Relaxed point defects in La3GaO6 (Cmc21)

Each is one defect in a periodic cell, named by the atoms that it adds and removes. Nearby atoms may have rearranged, and its site needn't be the most stable one. Unless it was free, the lattice is the bulk crystal's, which may come from another functional.

One interstitial Ar atom (ArGa6La18O36), loosely relaxed in r2SCAN:
61
Lattice="-4.7019 5.9144 -5.6844 -4.7019 -5.9144 -5.6844 -9.4037 0 5.6844" pbc="T T T"
O -10.787 -0.049 -9.732
La -9.33 -1.277 -8.446
O -14.006 -0.491 -7.395
O -6.174 -3.008 -7.286
O -7.955 2.802 -7.241
O -10.869 -0.079 -6.944
O -7.863 -0.116 -6.944
Ar -7.512 -4.578 -5.674
La -9.38 1.267 -5.666
La -15.876 -1.299 -5.476
La -7.311 4.389 -5.549
La -6.547 -1.252 -5.424
La -12.309 -1.152 -5.449
Ga -4.604 2.182 -5.265
Ga -14.039 2.275 -5.258
Ga -9.685 -3.434 -5.133
O -4.578 0.453 -4.56
O -14.048 0.539 -4.542
O -12.598 3.081 -4.355
O -4.757 -2.586 -4.252
O -14.09 -2.516 -4.256
O -6.012 2.951 -4.298
O -9.26 3.474 -4.271
O -8.2 -2.631 -4.203
O -11.03 -2.646 -4.147
O -17.237 0.098 -4.137
O -10.855 0.233 -4.115
O -7.854 0.216 -4.109
La -9.385 -1.157 -2.767
La -2.798 1.21 -2.761
La -11.222 -4.6 -2.581
La -7.542 -4.639 -2.597
La -15.867 1.228 -2.638
La -12.245 1.3 -2.608
La -6.471 1.272 -2.553
Ga -4.702 -2.262 -2.422
Ga -14.107 -2.238 -2.422
Ga -9.317 3.689 -2.427
O -14.07 -0.506 -1.706
O -4.637 -0.528 -1.71
O -6.115 -3.059 -1.481
O -10.786 2.895 -1.547
O -7.946 2.859 -1.456
O -9.354 -3.379 -1.399
O -12.74 -3.088 -1.429
O -1.312 -0.276 -1.361
O -14.106 2.527 -1.389
O -10.917 -0.087 -1.25
O -4.878 2.67 -1.29
O -7.865 -0.097 -1.237
La -13.982 -4.75 0.019
La -9.368 1.288 0.02
La -12.274 -1.299 0.206
La -6.429 -1.186 0.266
O -5.073 0.731 1.244
O -10.792 -2.868 1.338
O -12.592 3.011 1.32
O -10.846 0.101 1.529
O -7.92 0.167 1.565
La -9.31 -1.29 2.806
O -7.828 -0.159 4.401

One interstitial Ar atom (ArGa6La18O36, charge +2), loosely relaxed in r2SCAN:
61
Lattice="-4.7019 5.9144 -5.6844 -4.7019 -5.9144 -5.6844 -9.4037 0 5.6844" pbc="T T T"
O -10.884 0.075 -9.712
La -9.38 -1.31 -8.405
O -13.952 -0.51 -7.528
O -6.121 -3.154 -7.148
O -8.055 2.917 -7.058
O -10.833 -0.191 -6.887
O -7.81 -0.158 -6.879
La -9.397 1.216 -5.603
La -4.722 -4.757 -5.529
La -12.237 -1.316 -5.417
La -6.7 -1.441 -5.264
La -15.95 -1.314 -5.301
O -14.09 0.553 -5.259
La -7.584 4.607 -5.322
Ga -9.476 -3.719 -5.182
Ga -4.686 2.206 -5.186
O -4.646 0.441 -4.534
O -14.09 -2.681 -4.267
O -6.125 3.005 -4.272
O -12.673 3.102 -4.313
O -10.866 -2.892 -4.237
O -8.041 -2.947 -4.23
O -9.446 3.282 -4.171
O -4.689 -2.6 -4.15
O -10.917 0.147 -4.087
O -7.948 0.05 -4.045
O -17.336 0.121 -4.031
O -14.135 0.249 -3.798
La -9.497 -1.27 -2.761
La -6.559 1.231 -2.57
La -16.136 1.466 -2.568
La -12.073 1.498 -2.623
La -11.116 -4.785 -2.533
La -7.55 -4.698 -2.521
Ga -14.068 -2.987 -2.526
La -2.977 1.159 -2.527
Ga -9.319 3.64 -2.363
Ga -4.794 -2.252 -2.327
O -4.793 -0.505 -1.684
Ar -14.127 -0.504 -1.537
O -9.42 -3.305 -1.447
O -12.65 -3.133 -1.424
O -6.167 -3.095 -1.386
O -14.093 2.424 -1.35
O -7.935 2.797 -1.42
O -10.748 2.919 -1.365
O -4.696 2.51 -1.318
O -7.951 -0.18 -1.227
O -1.516 -0.187 -1.184
O -11.021 -0.133 -1.205
O -12.595 5.722 -1.174
La -9.399 1.166 0.041
La -6.497 -1.228 0.265
Ga -9.357 -3.453 0.356
La -12.189 -1.334 0.428
O -4.765 0.453 1.151
O -10.77 -2.874 1.405
O -12.676 3.015 1.45
O -10.866 0.093 1.685
O -7.918 0.139 1.665
La -9.37 -1.246 2.987

One interstitial Ar atom (ArGa6La18O36, charge -2), loosely relaxed in r2SCAN:
61
Lattice="-4.7019 5.9144 -5.6844 -4.7019 -5.9144 -5.6844 -9.4037 0 5.6844" pbc="T T T"
O -10.889 0.027 -9.796
La -9.39 -1.257 -8.482
O -14.01 -0.53 -7.273
O -7.968 2.781 -7.256
O -6.083 -2.968 -7.223
O -10.875 -0.108 -6.956
O -7.865 -0.158 -6.943
Ar -7.776 -4.492 -5.823
La -9.375 1.253 -5.673
La -4.671 -4.732 -5.647
La -7.401 4.473 -5.603
La -15.822 -1.26 -5.491
La -6.598 -1.306 -5.361
La -12.201 -1.243 -5.41
Ga -4.634 2.172 -5.327
Ga -14.022 2.279 -5.197
Ga -10.016 -3.397 -5.082
O -4.588 0.432 -4.634
O -14.016 0.539 -4.503
O -6.093 2.97 -4.506
O -12.589 3.11 -4.317
O -9.278 3.492 -4.269
O -14.107 -2.565 -4.216
O -4.768 -2.577 -4.212
O -17.265 0.106 -4.133
O -10.826 0.237 -4.132
O -7.842 0.218 -4.11
O -8.108 -2.653 -4.031
O -11.144 -2.576 -3.663
La -2.63 1.397 -2.884
La -9.357 -1.175 -2.729
La -7.62 -4.634 -2.614
La -15.869 1.199 -2.627
La -12.226 1.28 -2.603
La -6.4 1.303 -2.55
La -11.229 -4.604 -2.446
Ga -4.76 -2.302 -2.381
Ga -14.009 -2.231 -2.392
Ga -9.305 3.705 -2.428
O -4.486 2.478 -2.286
O -13.969 -0.49 -1.745
O -4.732 -0.601 -1.618
O -10.753 2.885 -1.559
O -14.114 2.491 -1.475
O -7.909 2.884 -1.51
O -6.132 -3.115 -1.412
O -1.337 -0.229 -1.371
O -9.343 -3.371 -1.322
O -12.757 -3.109 -1.285
O -10.907 -0.075 -1.244
O -7.85 -0.099 -1.196
La -9.332 1.274 0.002
La -12.277 -1.282 0.238
La -6.421 -1.122 0.324
O -12.503 2.992 1.02
O -10.799 -2.892 1.383
O -10.76 0.035 1.46
O -5.044 0.73 1.504
O -7.905 0.207 1.615
La -9.31 -1.283 2.817
O -7.897 -0.194 4.453

One interstitial Ar atom (ArGa6La18O36, charge -1, atomic moments summing to 0.6 μB), loosely relaxed in r2SCAN:
61
Lattice="-4.7019 5.9144 -5.6844 -4.7019 -5.9144 -5.6844 -9.4037 0 5.6844" pbc="T T T"
O -10.755 -0.112 -9.746
La -9.3 -1.309 -8.449
O -13.972 -0.473 -7.406
O -8.025 2.758 -7.281
O -6.16 -3.05 -7.192
O -10.887 -0.082 -6.937
O -7.872 -0.109 -6.941
La -9.418 1.278 -5.675
La -7.077 4.18 -5.628
La -15.897 -1.299 -5.479
La -6.55 -1.243 -5.417
La -12.331 -1.122 -5.424
Ga -9.689 -3.409 -5.143
O -14.075 0.561 -4.549
O -4.675 0.343 -4.396
O -12.592 3.093 -4.356
O -5.822 2.848 -4.314
O -9.158 3.511 -4.299
O -8.172 -2.654 -4.245
O -11.018 -2.596 -4.153
O -4.778 -2.616 -4.247
O -14.101 -2.502 -4.233
O -17.246 0.108 -4.158
O -7.897 0.231 -4.114
O -10.893 0.275 -4.094
La -9.384 -1.159 -2.781
La -2.796 1.217 -2.715
La -15.88 1.252 -2.661
La -7.55 -4.674 -2.621
La -11.248 -4.561 -2.572
La -6.438 1.25 -2.582
La -12.274 1.332 -2.535
Ga -9.264 3.711 -2.451
Ga -4.758 -2.263 -2.422
Ga -14.141 -2.241 -2.399
O -4.699 -0.554 -1.665
O -14.123 -0.495 -1.703
O -10.761 2.932 -1.593
O -6.167 -3.073 -1.483
O -9.344 -3.389 -1.415
O -12.745 -3.047 -1.421
O -1.296 -0.247 -1.388
O -14.344 2.697 -1.411
O -7.927 2.868 -1.45
O -10.868 -0.111 -1.275
O -4.849 2.642 -1.295
O -7.859 -0.109 -1.246
La -14.012 -4.719 0.02
La -9.364 1.294 0.003
Ar -2.914 1.138 0.052
La -12.3 -1.21 0.199
La -6.393 -1.149 0.271
Ga -13.764 2.025 0.34
Ga -9.335 -3.613 0.417
O -10.801 -2.826 1.296
O -5.155 0.781 1.275
O -10.853 0.137 1.528
O -7.923 0.21 1.549
O -12.535 3.066 1.46
La -9.31 -1.261 2.757
O -7.832 -0.144 4.398

One interstitial Ar atom (ArGa6La18O36, charge +1, atomic moments summing to 0.9 μB), loosely relaxed in r2SCAN:
61
Lattice="-4.7019 5.9144 -5.6844 -4.7019 -5.9144 -5.6844 -9.4037 0 5.6844" pbc="T T T"
O -10.928 0.147 -9.815
La -9.415 -1.229 -8.467
O -14.069 -0.502 -7.375
O -6.121 -3.08 -7.169
O -7.946 2.885 -7.127
O -10.867 -0.125 -6.979
O -7.922 -0.141 -6.971
La -9.375 1.255 -5.658
La -12.251 -1.251 -5.474
La -6.529 -1.276 -5.459
La -15.825 -1.15 -5.494
La -7.679 4.667 -5.395
Ga -9.374 -3.637 -5.262
Ga -4.758 1.996 -5.2
O -14.113 0.553 -4.568
O -4.692 0.318 -4.459
O -10.807 -2.805 -4.371
O -7.955 -2.848 -4.321
O -14.115 -2.495 -4.266
O -6.19 2.865 -4.286
O -12.704 3.123 -4.332
O -4.678 -2.579 -4.217
O -9.428 3.41 -4.237
O -17.287 0.123 -4.133
O -7.909 0.115 -4.121
O -10.885 0.155 -4.148
La -9.417 -1.235 -2.838
La -11.186 -4.576 -2.676
La -7.562 -4.612 -2.602
La -6.56 1.249 -2.56
La -15.943 1.276 -2.614
La -12.287 1.279 -2.641
La -2.917 1.276 -2.622
Ga -14.116 -2.253 -2.428
Ga -4.678 -2.26 -2.389
Ga -9.419 3.682 -2.405
O -14.13 -0.55 -1.692
O -4.694 -0.535 -1.644
O -6.111 -3.064 -1.469
O -12.675 -3.033 -1.497
O -10.87 2.913 -1.486
O -8.002 2.853 -1.482
O -9.398 -3.344 -1.404
O -14.109 2.209 -1.361
O -4.697 2.563 -1.405
O -10.916 -0.094 -1.299
O -7.961 -0.138 -1.282
O -1.592 0.006 -1.341
Ar -14.119 4.443 -0.125
La -14.06 -4.545 0.021
La -9.437 1.298 -0.023
La -12.282 -1.26 0.185
La -6.55 -1.258 0.194
Ga -9.418 -3.626 0.42
O -4.696 0.533 1.114
O -10.82 -2.796 1.366
O -12.674 2.879 1.364
O -10.88 0.141 1.549
O -7.927 0.177 1.506
La -9.363 -1.182 2.69
O -7.787 0.036 4.315
